Relaxed structures from a DFT study of the CsCl-type IrAl(110) / 3.2 O atoms per nm² / CsCl-type IrAl(110) junction

They can include metastable forms and reference structures, such as a clean host or a free molecule. Learned potentials proposed many of the starting structures, and made any amorphous part.

The stack (Al49Ir49O2), relaxed in r2SCAN under constraints:
100
Lattice="7.3328 0 0 2.4443 8.6418 0 0 0 33" pbc="T T F"
Ir 3.666 0 6.5
Al 6.111 0.864 6.5
Ir 1.222 1.728 6.5
Al 3.666 2.593 6.5
Ir 6.111 3.457 6.5
Al 1.222 4.321 6.5
Ir 3.666 5.185 6.5
Al 6.111 6.049 6.5
Ir 8.555 6.913 6.5
Al 3.666 7.778 6.5
Ir 0 0 8.617
Al 2.444 0.864 8.617
Ir 4.889 1.728 8.617
Al 7.333 2.593 8.617
Ir 2.444 3.457 8.617
Al 4.889 4.321 8.617
Ir 7.333 5.185 8.617
Al 2.444 6.049 8.617
Ir 4.889 6.913 8.617
Al 7.333 7.778 8.617
Ir 3.665 0.009 10.723
Al 6.093 0.872 10.744
Ir 1.215 1.721 10.729
Al 3.667 2.593 10.735
Ir 6.119 3.467 10.723
Al 1.238 4.315 10.738
Ir 3.682 5.19 10.718
Al 6.12 6.057 10.725
Ir 8.547 6.908 10.715
Al 3.667 7.783 10.716
Ir 4.894 1.741 12.842
Al 7.327 2.602 12.844
Ir 2.443 3.482 12.822
Al 4.907 4.285 12.844
Ir 7.341 5.198 12.84
Al 2.439 6.061 12.812
Ir 4.916 6.955 12.801
Ir 9.759 8.61 12.806
Al 2.472 0.899 12.88
Al 7.324 7.806 12.885
Ir 3.781 5.315 14.759
Ir 1.131 1.676 14.867
Ir 3.668 0.037 14.994
Al 6.08 0.869 14.975
Ir 6.126 3.487 14.952
Al 1.268 4.241 15.027
Al 6.148 6.097 14.969
Ir 8.585 6.876 14.956
Al 3.7 7.808 14.996
O 2.932 4.165 16.246
Al 2.88 2.299 16.356
Al 7.469 2.543 17.048
Ir 5.045 1.688 17.126
Al 4.825 4.255 17.056
Ir 7.298 5.176 17.075
Al 2.457 5.867 17.082
Ir 4.868 6.863 17.074
Al 7.327 7.775 17.079
Ir 2.463 8.536 17.097
O 1.95 2.732 17.927
Al 3.656 2.533 19.081
Al 1.321 4.199 19.056
Al 6.108 0.753 19.2
Ir 6.179 3.388 19.198
Al 6.128 5.99 19.182
Ir 8.584 6.807 19.195
Al 3.706 7.668 19.168
Ir 6.13 8.569 19.225
Ir 3.726 5.128 19.26
Ir 1.157 1.479 19.358
Al 2.488 0.776 21.346
Ir 4.918 1.668 21.306
Al 7.36 2.517 21.325
Ir 2.478 3.369 21.288
Al 4.936 4.246 21.318
Ir 7.381 5.104 21.298
Al 2.481 5.964 21.324
Al 7.359 7.704 21.299
Ir 2.454 8.526 21.346
Ir 4.941 6.851 21.35
Al 6.152 0.792 23.427
Ir 1.263 1.656 23.427
Al 3.708 2.521 23.427
Ir 6.152 3.385 23.427
Al 1.263 4.249 23.427
Ir 3.708 5.113 23.427
Al 6.152 5.977 23.427
Ir 8.596 6.841 23.427
Al 3.708 7.706 23.427
Ir 6.152 8.57 23.427
Al 2.486 0.792 25.544
Ir 4.93 1.656 25.544
Al 7.374 2.521 25.544
Ir 2.486 3.385 25.544
Al 4.93 4.249 25.544
Ir 7.374 5.113 25.544
Al 2.486 5.977 25.544
Ir 4.93 6.841 25.544
Al 7.374 7.706 25.544
Ir 2.486 8.57 25.544

The stack (Al49Ir49O2), relaxed in r2SCAN under constraints:
100
Lattice="7.3328 0 0 2.4443 8.6418 0 0 0 33" pbc="T T F"
Ir 3.666 0 6.5
Al 6.111 0.864 6.5
Ir 1.222 1.728 6.5
Al 3.666 2.593 6.5
Ir 6.111 3.457 6.5
Al 1.222 4.321 6.5
Ir 3.666 5.185 6.5
Al 6.111 6.049 6.5
Ir 8.555 6.913 6.5
Al 3.666 7.778 6.5
Ir 0 0 8.617
Al 2.444 0.864 8.617
Ir 4.889 1.728 8.617
Al 7.333 2.593 8.617
Ir 2.444 3.457 8.617
Al 4.889 4.321 8.617
Ir 7.333 5.185 8.617
Al 2.444 6.049 8.617
Ir 4.889 6.913 8.617
Al 7.333 7.778 8.617
Al 6.104 0.868 10.738
Ir 1.219 1.737 10.73
Ir 6.123 3.455 10.727
Al 1.236 4.312 10.727
Ir 3.66 5.172 10.717
Al 6.106 6.045 10.71
Ir 8.555 6.921 10.708
Al 3.647 7.783 10.74
Ir 6.101 8.634 10.719
Al 3.677 2.582 10.751
Ir 7.324 0.001 12.836
Al 2.412 0.876 12.832
Ir 4.86 1.725 12.843
Al 4.879 4.301 12.839
Ir 7.36 5.199 12.781
Ir 4.869 6.862 12.789
Al 7.367 7.786 12.837
Al 7.308 2.557 12.904
Ir 2.441 3.459 12.859
Al 2.443 6.055 12.855
Ir 6 8.473 14.758
Ir 6.123 3.546 14.904
Al 6.122 6.009 14.945
Ir 1.253 1.734 14.973
Al 8.547 4.342 14.97
Ir 3.663 5.174 14.956
Ir 8.538 6.908 14.956
Al 3.599 7.795 14.957
Al 3.827 2.46 15.13
O 4.248 1.032 16.285
Al 7.136 2.503 16.959
Ir 4.952 6.907 17.045
Al 7.412 8.086 16.984
Al 2.548 0.928 17.091
Ir 2.387 3.522 17.079
Al 4.887 4.215 17.051
Ir 7.316 5.233 17.103
Al 2.457 6.087 17.06
Ir 2.553 8.635 17.114
O 5.41 2.482 17.918
Al 3.752 2.579 19.045
Al 6.082 0.96 19.057
Ir 3.682 0.015 19.249
Ir 1.235 1.801 19.186
Al 1.291 4.401 19.18
Ir 3.723 5.214 19.19
Al 6.148 6.147 19.18
Ir 8.587 6.978 19.183
Al 3.711 7.819 19.163
Ir 6.258 3.667 19.384
Ir 0.024 0.06 21.283
Al 2.471 0.917 21.304
Ir 4.931 1.791 21.281
Al 7.393 2.639 21.344
Ir 2.495 3.502 21.292
Al 4.914 4.385 21.35
Ir 7.394 5.277 21.346
Al 2.474 6.106 21.303
Ir 4.892 6.946 21.335
Al 7.366 7.839 21.323
Ir 3.698 0.05 23.422
Al 6.142 0.914 23.422
Ir 1.253 1.779 23.422
Al 3.698 2.643 23.422
Ir 6.142 3.507 23.422
Al 1.253 4.371 23.422
Ir 3.698 5.235 23.422
Al 6.142 6.099 23.422
Ir 8.586 6.964 23.422
Al 3.698 7.828 23.422
Ir 0.031 0.05 25.539
Al 2.476 0.914 25.539
Ir 4.92 1.779 25.539
Al 7.364 2.643 25.539
Ir 2.476 3.507 25.539
Al 4.92 4.371 25.539
Ir 7.364 5.235 25.539
Al 2.476 6.099 25.539
Ir 4.92 6.964 25.539
Al 7.364 7.828 25.539

The stack (Al49Ir49O2), relaxed in r2SCAN under constraints:
100
Lattice="7.3328 0 0 2.4443 8.6418 0 0 0 33" pbc="T T F"
Ir 3.666 0 6.5
Al 6.111 0.864 6.5
Ir 1.222 1.728 6.5
Al 3.666 2.593 6.5
Ir 6.111 3.457 6.5
Al 1.222 4.321 6.5
Ir 3.666 5.185 6.5
Al 6.111 6.049 6.5
Ir 8.555 6.913 6.5
Al 3.666 7.778 6.5
Ir 0 0 8.617
Al 2.444 0.864 8.617
Ir 4.889 1.728 8.617
Al 7.333 2.593 8.617
Ir 2.444 3.457 8.617
Al 4.889 4.321 8.617
Ir 7.333 5.185 8.617
Al 2.444 6.049 8.617
Ir 4.889 6.913 8.617
Al 7.333 7.778 8.617
Al 6.107 0.867 10.74
Ir 1.225 1.735 10.731
Ir 6.119 3.451 10.725
Al 1.234 4.312 10.723
Ir 3.658 5.169 10.708
Al 6.109 6.047 10.696
Ir 8.555 6.923 10.708
Al 3.648 7.787 10.733
Ir 6.106 8.635 10.728
Al 3.68 2.577 10.751
Ir 4.882 1.726 12.849
Ir 2.441 3.458 12.843
Al 4.876 4.305 12.831
Ir 7.346 5.211 12.764
Al 2.441 6.054 12.841
Ir 4.879 6.866 12.773
Ir 2.452 8.64 12.829
Al 2.431 0.872 12.863
Al 7.318 2.557 12.904
Al 7.36 7.806 12.868
Ir 6.113 3.552 14.887
Al 8.514 4.366 14.914
Ir 3.647 5.15 14.941
Al 6.112 6.043 14.935
Ir 8.561 6.919 14.936
Al 3.669 7.777 14.906
Ir 6.054 8.562 14.879
Ir 1.253 1.757 14.985
Al 3.843 2.432 15.107
Al 2.598 0.868 17.033
O 3.867 2.384 17.043
Al 7.037 2.491 16.954
Ir 2.171 3.587 17.045
Al 4.869 4.222 17.039
Al 2.43 6.06 17.031
Ir 4.922 6.868 17.039
Al 7.387 8.033 16.959
Ir 2.68 8.527 17.027
Ir 7.281 5.243 17.056
O 5.869 1.037 17.196
Al 3.714 2.535 19.005
Al 6.031 0.925 19.058
Ir 1.201 1.742 19.113
Ir 3.63 5.16 19.146
Al 6.093 6.061 19.143
Ir 8.544 6.948 19.142
Ir 6.096 3.513 19.207
Al 8.496 4.35 19.163
Al 3.67 7.761 19.15
Ir 6.069 8.601 19.211
Ir 7.303 0.014 21.245
Ir 2.427 3.455 21.248
Al 2.407 0.87 21.251
Ir 4.862 1.734 21.253
Al 7.32 2.599 21.254
Al 4.862 4.323 21.272
Ir 7.326 5.218 21.299
Al 2.417 6.055 21.26
Ir 4.843 6.887 21.294
Al 7.31 7.783 21.272
Ir 3.641 0.003 23.371
Al 6.085 0.867 23.371
Ir 1.196 1.731 23.371
Al 3.641 2.595 23.371
Ir 6.085 3.459 23.371
Al 8.529 4.323 23.371
Ir 3.641 5.188 23.371
Al 6.085 6.052 23.371
Ir 8.529 6.916 23.371
Al 3.641 7.78 23.371
Ir 7.307 0.003 25.488
Al 2.419 0.867 25.488
Ir 4.863 1.731 25.488
Al 7.307 2.595 25.488
Ir 2.419 3.459 25.488
Al 4.863 4.323 25.488
Ir 7.307 5.188 25.488
Al 2.419 6.052 25.488
Ir 4.863 6.916 25.488
Al 7.307 7.78 25.488

The stack (Al49Ir49O2), relaxed in r2SCAN under constraints:
100
Lattice="7.3328 0 0 2.4443 8.6418 0 0 0 33" pbc="T T F"
Ir 3.666 0 6.5
Al 6.111 0.864 6.5
Ir 1.222 1.728 6.5
Al 3.666 2.593 6.5
Ir 6.111 3.457 6.5
Al 1.222 4.321 6.5
Ir 3.666 5.185 6.5
Al 6.111 6.049 6.5
Ir 8.555 6.913 6.5
Al 3.666 7.778 6.5
Ir 0 0 8.617
Al 2.444 0.864 8.617
Ir 4.889 1.728 8.617
Al 7.333 2.593 8.617
Ir 2.444 3.457 8.617
Al 4.889 4.321 8.617
Ir 7.333 5.185 8.617
Al 2.444 6.049 8.617
Ir 4.889 6.913 8.617
Al 7.333 7.778 8.617
Al 6.121 0.858 10.687
Ir 1.22 1.735 10.724
Al 3.645 2.594 10.724
Ir 6.1 3.453 10.741
Al 8.547 4.318 10.727
Al 6.097 6.033 10.727
Ir 8.563 6.918 10.71
Al 3.671 7.767 10.73
Ir 6.098 8.609 10.703
Ir 3.665 5.172 10.75
Ir 4.867 1.642 12.737
Ir 0.007 0.019 12.8
Ir 7.298 5.178 12.826
Al 2.409 6.052 12.844
Al 7.31 7.749 12.828
Al 2.437 0.846 12.861
Al 7.288 2.617 12.926
Ir 2.4 3.46 12.851
Ir 4.87 6.869 12.859
Al 4.9 4.226 13.028
Ir 1.265 1.727 14.948
Ir 3.987 2.654 14.95
Ir 8.511 6.965 14.9
Al 6.086 1 14.96
Al 8.328 4.304 15.046
Ir 3.504 5.225 14.97
Al 3.612 7.795 14.951
Ir 6.089 8.56 14.956
Al 6.112 5.861 15.05
O 6.666 4.271 15.99
Al 4.981 4.189 16.875
Al 7.26 2.71 16.959
Ir 2.457 3.375 17.047
Al 2.232 5.967 17.037
Ir 4.764 6.852 17.038
Al 7.257 7.567 17.033
Al 2.395 0.787 17.055
Ir 9.701 8.629 17.08
Ir 4.827 1.563 17.158
O 7.762 5.839 17.884
Al 8.438 4.303 19.006
Al 6.103 5.902 18.989
Ir 3.609 5.133 19.14
Al 6.087 0.841 19.206
Ir 1.182 1.692 19.16
Al 3.618 2.531 19.166
Ir 6.043 3.365 19.183
Al 3.667 7.743 19.156
Ir 6.09 8.526 19.208
Ir 8.628 7.007 19.364
Ir 7.301 5.133 21.242
Al 2.399 0.803 21.285
Ir 4.821 1.653 21.314
Al 7.286 2.549 21.289
Ir 2.392 3.402 21.259
Al 4.845 4.258 21.273
Al 2.437 5.972 21.31
Ir 4.858 6.832 21.271
Al 7.279 7.721 21.338
Ir 9.766 8.618 21.323
Al 6.066 0.797 23.397
Ir 1.177 1.661 23.397
Al 3.621 2.525 23.397
Ir 6.066 3.389 23.397
Al 8.51 4.253 23.397
Ir 3.621 5.118 23.397
Al 6.066 5.982 23.397
Ir 8.51 6.846 23.397
Al 3.621 7.71 23.397
Ir 6.066 8.574 23.397
Al 2.399 0.797 25.513
Ir 4.844 1.661 25.513
Al 7.288 2.525 25.513
Ir 2.399 3.389 25.513
Al 4.844 4.253 25.513
Ir 7.288 5.118 25.513
Al 2.399 5.982 25.513
Ir 4.844 6.846 25.513
Al 7.288 7.71 25.513
Ir 9.732 8.574 25.513

The stack (Al49Ir49O2), relaxed in r2SCAN under constraints:
100
Lattice="7.3328 0 0 2.4443 8.6418 0 0 0 33" pbc="T T F"
Ir 3.666 0 6.5
Al 6.111 0.864 6.5
Ir 1.222 1.728 6.5
Al 3.666 2.593 6.5
Ir 6.111 3.457 6.5
Al 1.222 4.321 6.5
Ir 3.666 5.185 6.5
Al 6.111 6.049 6.5
Ir 8.555 6.913 6.5
Al 3.666 7.778 6.5
Ir 0 0 8.617
Al 2.444 0.864 8.617
Ir 4.889 1.728 8.617
Al 7.333 2.593 8.617
Ir 2.444 3.457 8.617
Al 4.889 4.321 8.617
Ir 7.333 5.185 8.617
Al 2.444 6.049 8.617
Ir 4.889 6.913 8.617
Al 7.333 7.778 8.617
Al 6.115 0.869 10.688
Ir 1.238 1.748 10.705
Al 3.657 2.587 10.736
Ir 6.11 3.48 10.674
Al 1.223 4.325 10.733
Ir 3.637 5.164 10.719
Al 6.106 6.053 10.722
Al 3.677 7.777 10.724
Ir 6.118 8.635 10.75
Ir 8.554 6.916 10.754
Ir 0.045 0.091 12.746
Ir 4.939 1.725 12.768
Al 7.323 2.63 12.809
Al 4.893 4.29 12.832
Ir 7.333 5.186 12.835
Ir 4.891 6.86 12.805
Ir 2.432 3.437 12.863
Al 2.399 6.116 12.983
Al 7.35 7.772 13.04
Al 2.571 0.727 13.108
Al 6.036 0.679 14.958
O 2.885 0.898 14.957
Ir 1.022 1.846 14.963
Al 3.748 2.523 14.958
Ir 6.094 3.441 14.964
Al 8.544 4.44 14.959
Ir 3.76 5.099 14.963
Al 6.177 6.27 14.958
Ir 3.188 7.619 14.962
O 7.338 7.788 14.963
Al 2.572 0.722 16.799
Al 2.403 6.116 16.932
Al 7.353 7.773 16.876
Al 7.322 2.631 17.112
Ir 2.433 3.436 17.069
Al 4.895 4.289 17.088
Ir 7.336 5.185 17.094
Ir 4.895 6.857 17.122
Ir 0.044 0.093 17.181
Ir 4.938 1.726 17.16
Al 6.117 0.874 19.226
Ir 1.238 1.75 19.23
Al 3.658 2.59 19.179
Al 1.226 4.326 19.182
Ir 3.64 5.166 19.214
Al 6.11 6.052 19.19
Ir 8.557 6.919 19.172
Al 3.68 7.779 19.183
Ir 6.119 8.638 19.176
Ir 6.112 3.482 19.268
Al 2.456 0.864 21.309
Ir 4.887 1.723 21.316
Al 7.348 2.595 21.327
Ir 2.449 3.459 21.326
Al 4.88 4.331 21.33
Ir 7.341 5.203 21.317
Al 2.439 6.054 21.31
Ir 4.888 6.919 21.303
Al 7.333 7.781 21.302
Ir 2.45 8.639 21.312
Ir 3.669 0.004 23.426
Al 6.113 0.868 23.426
Ir 1.225 1.732 23.426
Al 3.669 2.596 23.426
Ir 6.113 3.46 23.426
Al 1.225 4.324 23.426
Ir 3.669 5.189 23.426
Al 6.113 6.053 23.426
Ir 8.558 6.917 23.426
Al 3.669 7.781 23.426
Ir 0.003 0.004 25.542
Al 2.447 0.868 25.542
Ir 4.891 1.732 25.542
Al 7.336 2.596 25.542
Ir 2.447 3.46 25.542
Al 4.891 4.324 25.542
Ir 7.335 5.189 25.542
Al 2.447 6.053 25.542
Ir 4.891 6.917 25.542
Al 7.335 7.781 25.542

The stack (Al49Ir49O2), relaxed in r2SCAN under constraints:
100
Lattice="7.3328 0 0 2.4443 8.6418 0 0 0 33" pbc="T T F"
Ir 3.666 0 6.5
Al 6.111 0.864 6.5
Ir 1.222 1.728 6.5
Al 3.666 2.593 6.5
Ir 6.111 3.457 6.5
Al 1.222 4.321 6.5
Ir 3.666 5.185 6.5
Al 6.111 6.049 6.5
Ir 8.555 6.913 6.5
Al 3.666 7.778 6.5
Ir 0 0 8.617
Al 2.444 0.864 8.617
Ir 4.889 1.728 8.617
Al 7.333 2.593 8.617
Ir 2.444 3.457 8.617
Al 4.889 4.321 8.617
Ir 7.333 5.185 8.617
Al 2.444 6.049 8.617
Ir 4.889 6.913 8.617
Al 7.333 7.778 8.617
Ir 3.666 0.006 10.709
Al 6.09 0.869 10.737
Ir 1.213 1.72 10.718
Al 3.658 2.598 10.737
Ir 6.106 3.467 10.731
Al 1.232 4.311 10.75
Ir 3.678 5.182 10.728
Al 6.122 6.042 10.725
Ir 8.546 6.898 10.715
Al 3.663 7.77 10.704
Al 2.483 0.866 12.836
Ir 4.877 1.732 12.835
Al 7.294 2.609 12.82
Ir 2.413 3.453 12.843
Al 2.439 6.025 12.84
Ir 4.913 6.924 12.783
Ir 2.427 8.579 12.773
Al 4.854 4.289 12.924
Ir 7.326 5.193 12.857
Al 7.327 7.787 12.86
Ir 1.107 1.558 14.726
Al 6.072 0.858 14.916
Ir 3.677 5.295 14.931
Al 3.689 7.752 14.944
Ir 3.655 0.014 14.98
Ir 6.144 3.468 14.975
Al 6.11 6.073 14.976
Ir 8.556 6.903 14.955
Al 1.351 4.254 15.095
O 1.664 2.824 16.208
Al 2.55 1.373 16.994
Al 4.727 4.335 17.009
Ir 2.54 8.639 17.039
Ir 5.178 1.629 17.071
Al 7.431 2.7 17.126
Ir 7.3 5.272 17.112
Al 2.457 6.009 17.083
Ir 4.894 6.984 17.091
Al 7.362 7.809 17.062
O 3.63 2.906 17.378
Al 1.298 4.356 19.114
Ir 3.705 0.086 19.168
Al 6.177 0.892 19.197
Al 3.651 2.728 19.19
Ir 6.155 3.516 19.198
Al 6.116 6.123 19.189
Ir 8.574 6.97 19.209
Al 3.707 7.867 19.175
Ir 1.241 1.766 19.253
Ir 3.687 5.325 19.261
Ir 7.34 0.043 21.342
Al 2.473 0.93 21.319
Ir 4.91 1.808 21.297
Al 7.352 2.659 21.321
Ir 2.464 3.533 21.317
Al 4.922 4.402 21.314
Ir 7.361 5.256 21.308
Al 2.469 6.124 21.336
Ir 4.934 7.012 21.342
Al 7.35 7.855 21.307
Ir 3.69 0.072 23.428
Al 6.134 0.936 23.428
Ir 1.246 1.8 23.428
Al 3.69 2.664 23.428
Ir 6.134 3.528 23.428
Al 1.246 4.393 23.428
Ir 3.69 5.257 23.428
Al 6.134 6.121 23.428
Ir 8.579 6.985 23.428
Al 3.69 7.849 23.428
Ir 0.024 0.072 25.545
Al 2.468 0.936 25.545
Ir 4.912 1.8 25.545
Al 7.357 2.664 25.545
Ir 2.468 3.528 25.545
Al 4.912 4.393 25.545
Ir 7.357 5.257 25.545
Al 2.468 6.121 25.545
Ir 4.912 6.985 25.545
Al 7.357 7.849 25.545

The stack (Al49Ir49O2), relaxed in r2SCAN under constraints:
100
Lattice="7.3328 0 0 2.4443 8.6418 0 0 0 33" pbc="T T F"
Ir 3.666 0 6.5
Al 6.111 0.864 6.5
Ir 1.222 1.728 6.5
Al 3.666 2.593 6.5
Ir 6.111 3.457 6.5
Al 1.222 4.321 6.5
Ir 3.666 5.185 6.5
Al 6.111 6.049 6.5
Ir 8.555 6.913 6.5
Al 3.666 7.778 6.5
Ir 0 0 8.617
Al 2.444 0.864 8.617
Ir 4.889 1.728 8.617
Al 7.333 2.593 8.617
Ir 2.444 3.457 8.617
Al 4.889 4.321 8.617
Ir 7.333 5.185 8.617
Al 2.444 6.049 8.617
Ir 4.889 6.913 8.617
Al 7.333 7.778 8.617
Al 6.109 0.861 10.728
Ir 1.223 1.729 10.737
Al 3.675 2.589 10.728
Ir 6.105 3.443 10.726
Al 1.222 4.322 10.704
Ir 3.677 5.194 10.719
Al 6.106 6.048 10.72
Ir 8.55 6.916 10.73
Al 3.663 7.78 10.724
Ir 6.109 8.64 10.737
Ir 2.46 3.499 12.799
Ir 7.321 5.163 12.8
Al 2.451 6.047 12.829
Ir 4.888 6.914 12.842
Ir 9.772 8.635 12.836
Al 2.45 0.871 12.853
Ir 4.892 1.713 12.86
Al 7.321 2.596 12.857
Al 4.904 4.309 12.875
Al 7.326 7.78 12.875
Ir 1.253 1.732 14.856
Al 3.622 2.645 14.945
Ir 3.669 5.213 14.94
Ir 8.572 6.847 14.882
Ir 3.659 0.018 14.961
Ir 6.085 3.439 14.959
Al 8.524 4.271 15.005
Al 6.135 6.036 14.959
Al 3.627 7.819 15.044
Al 6.241 0.841 15.153
O 6.08 0.47 16.937
Al 2.215 0.911 17.033
Ir 4.941 6.892 17.04
Ir 4.606 1.868 17.064
Ir 2.421 3.555 17.107
Al 4.911 4.323 17.082
Ir 7.355 5.172 17.081
Al 2.451 6.151 17.074
Al 7.386 7.692 17.066
O 0.748 0.576 18.069
Al 6.358 0.831 18.762
Al 3.702 7.807 19.128
Ir 3.713 0.077 19.186
Al 3.73 2.687 19.224
Ir 6.143 3.464 19.202
Al 8.558 4.39 19.186
Ir 3.7 5.261 19.201
Al 6.152 6.089 19.184
Ir 8.577 6.917 19.254
Ir 1.381 1.956 19.416
Ir 0.051 0.073 21.294
Al 2.515 0.921 21.346
Ir 4.945 1.772 21.311
Al 7.355 2.664 21.347
Al 4.945 4.364 21.297
Al 2.485 6.126 21.335
Ir 4.931 6.971 21.305
Al 7.38 7.849 21.297
Ir 2.512 3.576 21.367
Ir 7.353 5.233 21.356
Ir 3.709 0.059 23.431
Al 6.153 0.923 23.431
Ir 1.265 1.787 23.431
Al 3.709 2.651 23.431
Ir 6.153 3.516 23.431
Al 1.265 4.38 23.431
Ir 3.709 5.244 23.431
Al 6.153 6.108 23.431
Ir 8.598 6.972 23.431
Al 3.709 7.836 23.431
Ir 0.043 0.059 25.548
Al 2.487 0.923 25.548
Ir 4.931 1.787 25.548
Al 7.376 2.651 25.548
Ir 2.487 3.516 25.548
Al 4.931 4.38 25.548
Ir 7.376 5.244 25.548
Al 2.487 6.108 25.548
Ir 4.931 6.972 25.548
Al 7.376 7.836 25.548

The stack (Al49Ir49O2), relaxed in r2SCAN under constraints:
100
Lattice="7.3328 0 0 2.4443 8.6418 0 0 0 33" pbc="T T F"
Ir 3.666 0 6.5
Al 6.111 0.864 6.5
Ir 1.222 1.728 6.5
Al 3.666 2.593 6.5
Ir 6.111 3.457 6.5
Al 1.222 4.321 6.5
Ir 3.666 5.185 6.5
Al 6.111 6.049 6.5
Ir 8.555 6.913 6.5
Al 3.666 7.778 6.5
Ir 0 0 8.617
Al 2.444 0.864 8.617
Ir 4.889 1.728 8.617
Al 7.333 2.593 8.617
Ir 2.444 3.457 8.617
Al 4.889 4.321 8.617
Ir 7.333 5.185 8.617
Al 2.444 6.049 8.617
Ir 4.889 6.913 8.617
Al 7.333 7.778 8.617
Ir 3.677 0.021 10.685
Al 6.11 0.863 10.736
Ir 1.211 1.706 10.685
Al 3.687 2.584 10.74
Ir 6.111 3.465 10.733
Al 8.544 4.321 10.723
Ir 3.666 5.184 10.73
Al 6.12 6.048 10.723
Ir 8.554 6.903 10.733
Al 3.644 7.784 10.74
Al 2.443 0.862 12.844
Ir 4.903 1.753 12.843
Al 7.35 2.531 12.829
Ir 2.419 3.434 12.765
Ir 7.332 5.183 12.848
Ir 4.912 6.933 12.765
Al 7.313 7.836 12.83
Ir 9.76 8.613 12.843
Al 4.815 4.358 12.98
Al 2.515 6.009 12.98
Ir 3.622 0.014 14.929
Ir 1.262 1.708 14.929
Al 3.672 2.636 14.925
Ir 6.363 3.303 14.928
Al 1.388 4.37 14.925
O 4.635 4.473 14.93
O 2.695 5.894 14.93
Al 5.941 5.995 14.925
Ir 8.299 7.063 14.929
Al 3.656 7.729 14.925
Al 4.816 4.356 16.87
Al 2.512 6.007 16.87
Al 2.441 0.861 17.009
Ir 4.899 1.752 17.017
Al 7.349 2.528 17.024
Ir 7.33 5.181 17.01
Al 7.311 7.834 17.024
Ir 9.76 8.611 17.018
Ir 2.417 3.431 17.091
Ir 4.91 6.932 17.092
Al 6.107 0.859 19.109
Al 3.684 2.579 19.104
Ir 6.108 3.461 19.128
Al 8.541 4.317 19.117
Ir 3.663 5.18 19.128
Al 6.118 6.043 19.117
Ir 8.55 6.899 19.128
Al 3.641 7.782 19.105
Ir 3.673 0.017 19.184
Ir 1.208 1.702 19.184
Ir 4.89 1.734 21.249
Ir 2.441 3.453 21.236
Al 4.881 4.318 21.243
Ir 7.328 5.179 21.24
Al 2.442 6.04 21.243
Ir 4.882 6.904 21.236
Ir 9.766 8.624 21.249
Al 2.439 0.858 21.269
Al 7.321 2.588 21.252
Al 7.335 7.769 21.252
Al 6.104 0.856 23.353
Ir 1.216 1.72 23.353
Al 3.66 2.584 23.353
Ir 6.104 3.448 23.353
Al 8.549 4.313 23.353
Ir 3.66 5.177 23.353
Al 6.104 6.041 23.353
Ir 8.549 6.905 23.353
Al 3.66 7.769 23.353
Ir 6.104 8.633 23.353
Al 2.438 0.856 25.47
Ir 4.882 1.72 25.47
Al 7.327 2.584 25.47
Ir 2.438 3.448 25.47
Al 4.882 4.313 25.47
Ir 7.327 5.177 25.47
Al 2.438 6.041 25.47
Ir 4.882 6.905 25.47
Al 7.327 7.769 25.47
Ir 9.771 8.633 25.47

The stack (Al49Ir49O2), relaxed in r2SCAN under constraints:
100
Lattice="7.3328 0 0 2.4443 8.6418 0 0 0 33" pbc="T T F"
Ir 3.666 0 6.5
Al 6.111 0.864 6.5
Ir 1.222 1.728 6.5
Al 3.666 2.593 6.5
Ir 6.111 3.457 6.5
Al 1.222 4.321 6.5
Ir 3.666 5.185 6.5
Al 6.111 6.049 6.5
Ir 8.555 6.913 6.5
Al 3.666 7.778 6.5
Ir 0 0 8.617
Al 2.444 0.864 8.617
Ir 4.889 1.728 8.617
Al 7.333 2.593 8.617
Ir 2.444 3.457 8.617
Al 4.889 4.321 8.617
Ir 7.333 5.185 8.617
Al 2.444 6.049 8.617
Ir 4.889 6.913 8.617
Al 7.333 7.778 8.617
Al 6.129 0.867 10.686
Ir 1.227 1.744 10.719
Al 3.645 2.604 10.723
Ir 6.104 3.461 10.744
Al 8.548 4.326 10.736
Ir 3.673 5.177 10.745
Al 6.109 6.035 10.735
Ir 8.564 6.92 10.7
Al 3.679 7.774 10.732
Ir 6.102 8.618 10.701
Ir 4.87 1.674 12.738
Ir 0.03 0.051 12.774
Al 2.435 6.06 12.811
Al 7.309 7.779 12.795
Al 2.45 0.853 12.863
Al 7.306 2.632 12.917
Ir 2.402 3.47 12.854
Ir 7.322 5.205 12.879
Ir 4.893 6.863 12.861
Al 4.904 4.239 13.024
Ir 8.64 7.142 14.75
Al 6.077 1.055 14.948
Ir 1.274 1.72 14.948
Al 3.682 7.792 14.945
Ir 3.946 2.641 14.959
Ir 3.461 5.218 14.964
Ir 6.109 8.529 14.971
Al 8.265 4.266 15.116
Al 6.102 5.808 15.127
O 6.515 4.058 15.934
O 7.846 5.967 16.252
Al 4.913 4.138 16.906
Al 7.213 2.654 17.003
Ir 9.682 8.609 17.038
Al 2.36 0.739 17.059
Ir 2.395 3.336 17.07
Al 2.219 5.924 17.09
Ir 4.739 6.793 17.07
Al 7.226 7.539 17.098
Ir 4.772 1.505 17.167
Al 8.411 4.246 19.068
Al 6.057 5.867 19.056
Al 6.034 0.738 19.192
Ir 1.13 1.631 19.174
Al 3.576 2.465 19.178
Ir 6.011 3.324 19.192
Ir 3.58 5.063 19.155
Ir 8.476 6.812 19.245
Al 3.559 7.676 19.155
Ir 6.006 8.477 19.219
Al 2.347 0.745 21.292
Ir 4.78 1.592 21.304
Al 7.237 2.481 21.293
Ir 2.347 3.346 21.269
Al 4.791 4.2 21.284
Ir 7.241 5.064 21.274
Al 2.37 5.925 21.292
Ir 4.795 6.778 21.275
Al 7.236 7.654 21.315
Ir 9.703 8.549 21.306
Al 6.019 0.747 23.396
Ir 1.131 1.611 23.396
Al 3.575 2.475 23.396
Ir 6.019 3.339 23.396
Al 8.464 4.203 23.396
Ir 3.575 5.067 23.396
Al 6.019 5.932 23.396
Ir 8.464 6.796 23.396
Al 3.575 7.66 23.396
Ir 6.019 8.524 23.396
Al 2.353 0.747 25.513
Ir 4.797 1.611 25.513
Al 7.242 2.475 25.513
Ir 2.353 3.339 25.513
Al 4.797 4.203 25.513
Ir 7.242 5.067 25.513
Al 2.353 5.932 25.513
Ir 4.797 6.796 25.513
Al 7.242 7.66 25.513
Ir 9.686 8.524 25.513
